Relaxed structures: Nb6RuAu

In Nb6RuAu, one Ru atom in 4 was replaced by Co, Cu or Ag. All runs used one cell of 32 atoms, in which the atoms and the lattice relaxed.

Nb6RuAu (Pm-3), relaxed in HSE06:
{"group": "Pm-3", "cell": {"a": 5.157}, "sites": [["Au", "1b", 0.5, 0.5, 0.5], ["Nb", "6f", 0, 0.5, 0.245], ["Ru", "1a", 0, 0, 0]]}

Co substituting for Ru in Nb6RuAu (Pm-3), 1 in 4, relaxed in r2SCAN:
{"group": "Im-3", "cell": {"a": 10.339}, "sites": [["Au", "8c", 0.25, 0.25, 0.25], ["Co", "2a", 0, 0, 0], ["Nb", "24g", 0, 0.2479, 0.1222], ["Nb", "24g", 0, 0.2498, 0.3777], ["Ru", "6b", 0, 0, 0.5]]}

Co substituting for Ru in Nb6RuAu (Pm-3), 1 in 4, relaxed in PBEsol:
{"group": "Im-3", "cell": {"a": 10.26}, "sites": [["Au", "8c", 0.25, 0.25, 0.25], ["Co", "2a", 0, 0, 0], ["Nb", "24g", 0, 0.2479, 0.1221], ["Nb", "24g", 0, 0.2499, 0.3778], ["Ru", "6b", 0, 0, 0.5]]}

Co substituting for Ru in Nb6RuAu (Pm-3), 1 in 4, relaxed in HSE06:
{"group": "Im-3", "cell": {"a": 10.295}, "sites": [["Au", "8c", 0.25, 0.25, 0.25], ["Co", "2a", 0, 0, 0], ["Nb", "24g", 0, 0.2479, 0.1225], ["Nb", "24g", 0, 0.2496, 0.3774], ["Ru", "6b", 0, 0, 0.5]]}

Cu substituting for Ru in Nb6RuAu (Pm-3), 1 in 4, relaxed in r2SCAN:
{"group": "Im-3", "cell": {"a": 10.352}, "sites": [["Au", "8c", 0.25, 0.25, 0.25], ["Cu", "2a", 0, 0, 0], ["Nb", "24g", 0, 0.2496, 0.1231], ["Nb", "24g", 0, 0.2512, 0.378], ["Ru", "6b", 0, 0, 0.5]]}

Cu substituting for Ru in Nb6RuAu (Pm-3), 1 in 4, relaxed in PBEsol:
{"group": "Im-3", "cell": {"a": 10.272}, "sites": [["Au", "8c", 0.25, 0.25, 0.25], ["Cu", "2a", 0, 0, 0], ["Nb", "24g", 0, 0.2497, 0.1229], ["Nb", "24g", 0, 0.2512, 0.378], ["Ru", "6b", 0, 0, 0.5]]}

Cu substituting for Ru in Nb6RuAu (Pm-3), 1 in 4, relaxed in HSE06:
{"group": "Im-3", "cell": {"a": 10.313}, "sites": [["Au", "8c", 0.25, 0.25, 0.25], ["Cu", "2a", 0, 0, 0], ["Nb", "24g", 0, 0.2501, 0.1234], ["Nb", "24g", 0, 0.2516, 0.3778], ["Ru", "6b", 0, 0, 0.5]]}

Ag substituting for Ru in Nb6RuAu (Pm-3), 1 in 4, relaxed in r2SCAN:
{"group": "Im-3", "cell": {"a": 10.383}, "sites": [["Ag", "2a", 0, 0, 0], ["Au", "8c", 0.25, 0.25, 0.25], ["Nb", "24g", 0, 0.2509, 0.3774], ["Nb", "24g", 0, 0.2553, 0.1233], ["Ru", "6b", 0, 0, 0.5]]}

Ag substituting for Ru in Nb6RuAu (Pm-3), 1 in 4, relaxed in PBEsol:
{"group": "Im-3", "cell": {"a": 10.302}, "sites": [["Ag", "2a", 0, 0, 0], ["Au", "8c", 0.25, 0.25, 0.25], ["Nb", "24g", 0, 0.2507, 0.3775], ["Nb", "24g", 0, 0.255, 0.1233], ["Ru", "6b", 0, 0, 0.5]]}

Ag substituting for Ru in Nb6RuAu (Pm-3), 1 in 4, relaxed in HSE06:
{"group": "Im-3", "cell": {"a": 10.344}, "sites": [["Ag", "2a", 0, 0, 0], ["Au", "8c", 0.25, 0.25, 0.25], ["Nb", "24g", 0, 0.2512, 0.377], ["Nb", "24g", 0, 0.2564, 0.1233], ["Ru", "6b", 0, 0, 0.5]]}
